Computed properties of LaRu2Ga2B (P4/mmm)

LaRu2Ga2B was modelled from YRu2Ga2B (P4/mmm; itself a constructed crystal) by replacing Y by La.

r2SCAN: meta-GGA DFT (our DFT code), gave the structure
PBEsol: plane-wave DFT (our DFT code), relaxed for itself

Computing times, on virtual CPUs of a shared AMD EPYC server
Method | k-points | One run
r2SCAN (our DFT code) | 9×9×7 | 36 s on 1 CPU
PBEsol (our DFT code) | 9×9×7 | 14 s on 1 CPU
MS2 (VASP) | 9×9×7 | not given
PBEsol+DMFT (w2dynamics) | 10×10×8 | not given
One run is the wall time to compute the 6-atom cell from scratch, at fixed geometry with those k-points, plus any analysis of its bands, orbitals and charges, which differs between methods. DMFT's k-points and times are for primitive cells, which can have fewer atoms, and one run covers its bands and all the iterations of its loop.

The plasma energy is the unscreened one, from the bands' slopes on the Fermi surface, which was sampled on a fine grid of its own, and not on the k-mesh. It is not the plasmon's energy, which is shifted by transitions between bands. Among metals that have been measured, Drude fits to optical data mostly come within 10% of such values for simple and noble metals. They are up to about 40% lower for transition metals and their compounds, and lower still for strongly correlated ones. The mean over directions is a root mean square. The resistivity is only the part that phonons cause in a perfect, ordered crystal, by the Boltzmann equation with harmonic phonons and no thermal expansion. In tests, half of 74 compounds measured 1.1 to 2 times r2SCAN's value, or 1.2 to 2.1 times PBEsol's, in part from their defects. A quarter measured more, carbides often several times as much, and a few about a third less than was computed. The mean over directions is the inverse of the mean conductivity, and is near a polycrystal's value.

The crystal is tetragonal (P4/mmm). Its primitive cell in POSCAR format:
LaRu2Ga2B
1.0
4.197 0 0
0 4.197 0
0 0 5.6301
B Ga La Ru
1 2 1 2
Direct
0 0 0.5
0.5 0.5 0.2371
0.5 0.5 0.7629
0 0 0
0 0.5 0.5
0.5 0 0.5

Property | r2SCAN | PBEsol
Formation energy (eV/atom) | −0.684 | −0.624
Volume per atom (Å³) | 16.53 | 16.14
Resistivity from phonons at 300 K (mean over directions), in μΩ cm | 26.6 | 24.3
Drude plasma energy (mean over directions), in eV | 2.73 | 2.78

It has no band gap in r2SCAN. Dynamical mean-field theory (PBEsol+DMFT in w2dynamics; U = 4.7 eV and J = 0.62 eV on Ru d; no 4f states) describes the paramagnet at 600 K. Such results depend on U and J. The paramagnet is a Fermi liquid. It has a mass enhancement of 1.1 and no large unscreened d moment.

At 0 K, r2SCAN finds no imaginary vibration in a supercell of 108 atoms.